Relaxed crystal structures

GdMoGe (P4/nmm), relaxed in r2SCAN:
{"group": "P4/nmm", "origin": 2, "cell": {"a": 3.939, "c": 7.845}, "sites": [["Gd", "2c", 0.25, 0.25, 0.6445], ["Mo", "2a", 0.75, 0.25, 0], ["Ge", "2c", 0.25, 0.25, 0.2296]]}

GdTa2Ge2 (I4/mmm), relaxed in r2SCAN:
{"group": "I4/mmm", "cell": {"a": 4.039, "c": 12.004}, "sites": [["Gd", "2a", 0, 0, 0], ["Ta", "4d", 0, 0.5, 0.25], ["Ge", "4e", 0, 0, 0.3961]]}

GdTa2Ge2 (P4/mmm), relaxed in r2SCAN:
{"group": "P4/mmm", "cell": {"a": 4.022, "c": 6.051}, "sites": [["Gd", "1a", 0, 0, 0], ["Ta", "2e", 0, 0.5, 0.5], ["Ge", "2h", 0.5, 0.5, 0.2029]]}

Gd3Ta4Ge4 (I4/mmm), relaxed in r2SCAN:
{"group": "I4/mmm", "cell": {"a": 4.019, "c": 28.031}, "sites": [["Gd", "2a", 0, 0, 0], ["Gd", "4e", 0, 0, 0.2916], ["Ta", "8g", 0, 0.5, 0.1073], ["Ge", "4e", 0, 0, 0.175], ["Ge", "4e", 0, 0, 0.4556]]}

GdTa2Ge (Cmcm), relaxed in r2SCAN:
{"group": "Cmcm", "cell": {"a": 3.859, "b": 20.67, "c": 4.143}, "sites": [["Gd", "4c", 0, 0.8056, 0.25], ["Ta", "4c", 0, 0.0545, 0.25], ["Ta", "4c", 0, 0.4437, 0.25], ["Ge", "4c", 0, 0.6493, 0.25]]}

GdTa3Ge (Pmmn), relaxed in r2SCAN:
{"group": "Pmmn", "origin": 2, "cell": {"a": 3.684, "b": 4.283, "c": 12.73}, "sites": [["Gd", "2a", 0.25, 0.25, 0.5904], ["Ge", "2a", 0.25, 0.25, 0.3364], ["Ta", "2a", 0.25, 0.25, -0.0011], ["Ta", "2b", 0.25, 0.75, 0.1855], ["Ta", "2b", 0.25, 0.75, 0.8202]]}

GdNb4Ge (Cmcm), relaxed in r2SCAN:
{"group": "Cmcm", "cell": {"a": 3.581, "b": 30.599, "c": 4.314}, "sites": [["Gd", "4c", 0, 0.2876, 0.25], ["Ge", "4c", 0, 0.1816, 0.25], ["Nb", "4c", 0, 0.0381, 0.25], ["Nb", "4c", 0, 0.4605, 0.25], ["Nb", "4c", 0, 0.881, 0.25], ["Nb", "4c", 0, 0.6156, 0.25]]}
